Relaxed structures: Zn0.125Cd0.875Se/MgSe on Zn0.25Cd0.75Se(001)

Each layer is strained to the substrate's lattice, and an alloy is one quasirandom cell.

A superlattice of the two layers (Cd20Mg24Se48Zn4), relaxed in r2SCAN:
96
Lattice="8.4825 0 0 0 8.4825 0 0 0 35.9169" pbc="T T T"
Cd 8.449 4.226 0.744
Cd 4.274 0.024 0.769
Zn 8.453 0.036 0.779
Cd 4.278 4.218 0.756
Se 2.012 0.009 2.164
Se 6.471 0.117 2.278
Se 2.122 4.241 2.262
Se 6.366 4.128 2.376
Cd 2.11 2.096 3.792
Zn 6.387 2.101 3.783
Cd 2.102 6.395 3.773
Cd 6.379 6.39 3.769
Se 4.359 2.106 5.22
Se 8.374 2.119 5.252
Se 4.239 6.365 5.323
Se 0.001 6.36 5.356
Cd 4.257 0.024 6.864
Cd 8.465 0.029 6.874
Cd 4.26 4.207 6.868
Cd 8.468 4.209 6.881
Se 2.12 0.007 8.427
Se 2.116 4.236 8.455
Se 6.369 4.24 8.483
Se 6.36 8.481 8.456
Cd 2.088 2.106 10.03
Cd 6.39 2.104 10.041
Cd 2.086 6.38 10.042
Cd 6.386 6.377 10.048
Se 4.238 2.121 11.556
Se 4.243 6.36 11.587
Se 8.481 2.012 11.659
Se 8.469 6.479 11.69
Cd 4.269 0.017 13.144
Zn 8.459 0.025 13.129
Cd 4.273 4.223 13.14
Cd 8.458 4.231 13.12
Se 2.006 0.004 14.534
Se 6.478 0.112 14.633
Se 6.371 4.129 14.746
Se 2.119 4.242 14.651
Zn 6.392 2.092 16.147
Cd 6.386 6.394 16.134
Cd 2.105 2.087 16.169
Cd 2.097 6.4 16.156
Se 4.364 2.09 17.586
Se 8.37 2.109 17.639
Se 4.247 6.378 17.698
Se 8.477 6.368 17.753
Mg 4.267 0.021 19.117
Mg 8.46 0.025 19.141
Mg 4.266 4.21 19.075
Mg 8.461 4.212 19.123
Se 2.135 4.213 20.537
Se 2.129 0.022 20.558
Se 6.356 0.006 20.612
Se 6.35 4.23 20.589
Mg 2.126 2.123 22.041
Mg 2.126 6.354 21.996
Mg 6.359 6.354 22.043
Mg 6.358 2.123 22.061
Se 0.007 2.121 23.503
Se 4.236 2.12 23.51
Se 0.014 6.358 23.481
Se 4.229 6.359 23.488
Mg 0.004 4.245 24.955
Mg 4.238 4.245 24.957
Mg 0.004 8.475 24.956
Mg 4.238 8.476 24.957
Se 2.121 4.241 26.416
Se 6.362 4.242 26.41
Se 2.122 8.481 26.421
Se 6.361 8.48 26.415
Mg 2.125 2.123 27.877
Mg 6.357 2.123 27.877
Mg 2.125 6.358 27.876
Mg 6.357 6.358 27.876
Se 0.001 2.127 29.328
Se 4.239 2.133 29.349
Se 4.24 6.349 29.343
Se 0.001 6.356 29.322
Mg 0.004 4.246 30.792
Mg 4.235 4.245 30.835
Mg 0.004 8.479 30.771
Mg 4.235 8.479 30.787
Se 2.112 8.47 32.241
Se 6.368 8.476 32.218
Se 6.384 4.249 32.27
Se 2.095 4.256 32.292
Mg 2.089 2.099 33.706
Mg 6.39 2.098 33.687
Mg 6.388 6.387 33.713
Mg 2.086 6.387 33.756
Se 4.248 2.118 35.074
Se 4.259 6.365 35.128
Se 8.471 2.005 35.193
Se 8.454 6.489 35.247
